Relaxed point defects in La2S3O12 (R-3c)

Each is one defect in a periodic cell, named by the atoms that it adds and removes. Nearby atoms may have rearranged, and its site needn't be the most stable one. Unless it was free, the lattice is the bulk crystal's, which may come from another functional.

One O vacancy (La16O95S24), relaxed in r2SCAN:
135
Lattice="-9.6809 -5.5893 8.2174 0 11.1786 8.2174 -19.3619 11.1786 8.2174" pbc="T T T"
O -2.05 0.465 2.418
O -4.276 1.043 3.141
O -3.712 4.276 3.195
O -6.703 3.063 3.302
La -4.763 2.774 4.752
O -6.055 1.164 5.985
O -5.532 4.691 5.982
S -6.936 -0.003 6.18
S -11.019 2.368 6.158
S -6.176 6.005 6.17
S -11.825 8.4 6.183
O -7.63 5.822 6.347
O -1.278 7.129 6.299
O -6.11 -1.213 6.371
O -10.431 3.707 6.354
O -10.948 7.228 6.38
O -10.746 1.527 7.338
O -15.273 6.662 7.338
O -2.957 8.534 7.314
O -5.956 9.896 7.349
O -10.44 -1.729 7.355
O -7.771 0.214 7.377
O -5.611 6.649 7.371
O -12.663 8.602 7.379
O -15.645 9.923 7.37
La -9.668 5.608 7.593
La -9.667 0 8.835
La -4.813 8.373 8.827
La -14.556 8.379 8.85
O -8.584 4.069 9.082
O -11.556 5.415 9.08
O -8.867 7.328 9.071
O -16.669 8.117 9.954
O -3.921 10.255 10.024
O -11.692 -0.276 10.069
O -8.932 1.901 10.082
O -13.289 6.763 10.081
O -6.827 8.096 10.105
O -13.77 10.257 10.122
S -13.149 -0.446 10.247
S -18.113 7.927 10.2
S -8.331 3.236 10.272
S -12.415 5.587 10.266
S -8.286 7.945 10.279
S -13.158 11.591 10.288
S -3.486 11.644 10.261
S -17.256 13.959 10.318
S -7.523 14.013 10.318
O -16.545 3.038 10.424
O -13.251 4.383 10.44
O -18.731 9.26 10.444
O -13.769 0.875 10.465
O -6.874 3.091 10.459
O -8.892 9.276 10.482
O -11.701 11.444 10.47
O -8.357 12.804 10.504
O -18.146 12.807 10.603
O -18.287 7.097 11.408
O -18.556 3.829 11.489
O -8.925 3.865 11.465
O -11.581 5.79 11.466
O -8.55 7.094 11.455
O -13.744 12.245 11.474
O -16.372 14.187 11.473
O -13.383 15.515 11.517
La -14.528 2.781 11.691
La -19.38 11.126 11.729
La -9.651 11.195 11.699
La -19.366 5.568 12.918
La -9.697 5.586 12.945
La -14.499 13.965 12.972
O -12.63 2.586 13.143
O -15.617 1.262 13.203
O -15.295 4.513 13.182
O -10.781 9.679 13.192
O -7.793 10.992 13.212
O -10.434 12.931 13.17
O -20.54 9.741 13.261
O -17.598 11.03 13.288
O -22.004 13.521 13.901
O -20.175 7.5 14.073
S -20.504 13.342 14.091
O -10.913 3.927 14.176
O -20.672 4.01 14.184
O -17.345 5.294 14.187
O -10.451 7.498 14.17
O -15.78 12.338 14.18
O -12.48 13.677 14.207
O -15.293 15.847 14.214
S -11.787 2.749 14.343
S -15.888 5.143 14.377
S -20.749 8.818 14.402
S -11.042 8.836 14.373
S -16.64 11.163 14.414
O -19.966 14.725 14.422
S -15.89 17.186 14.387
O -15.808 9.946 14.481
O -24.977 6.484 14.554
O -15.282 6.475 14.573
O -22.198 8.678 14.635
O -12.5 8.701 14.56
O -17.343 17.048 14.602
O -20.348 12.529 15.369
O -20.09 9.349 15.603
O -17.377 11.336 15.673
La -19.415 16.634 15.723
La -24.239 8.352 15.848
La -14.524 8.385 15.805
La -19.379 11.175 17.027
O -13.338 6.849 17.249
O -13.726 10.125 17.249
O -21.299 16.461 17.208
O -23.098 6.817 17.304
O -26.139 8.076 17.332
O -18.259 15.264 17.322
O -18.753 18.474 17.258
O -16.334 8.22 17.357
O -23.52 10.057 17.367
O -21.421 10.859 18.248
O -27.766 9.567 18.31
O -18.082 9.586 18.306
O -18.64 13.081 18.275
O -22.909 17.922 18.255
S -22.088 16.708 18.429
S -22.866 10.723 18.51
S -18.002 14.395 18.484
O -23.458 12.063 18.688
O -22.972 15.552 18.672
O -21.191 16.895 19.584
La -24.225 13.955 19.932
O -25.337 12.405 21.393
O -22.359 13.76 21.436
O -25 15.678 21.416
O -27.042 16.475 22.422
S -25.585 16.327 22.603
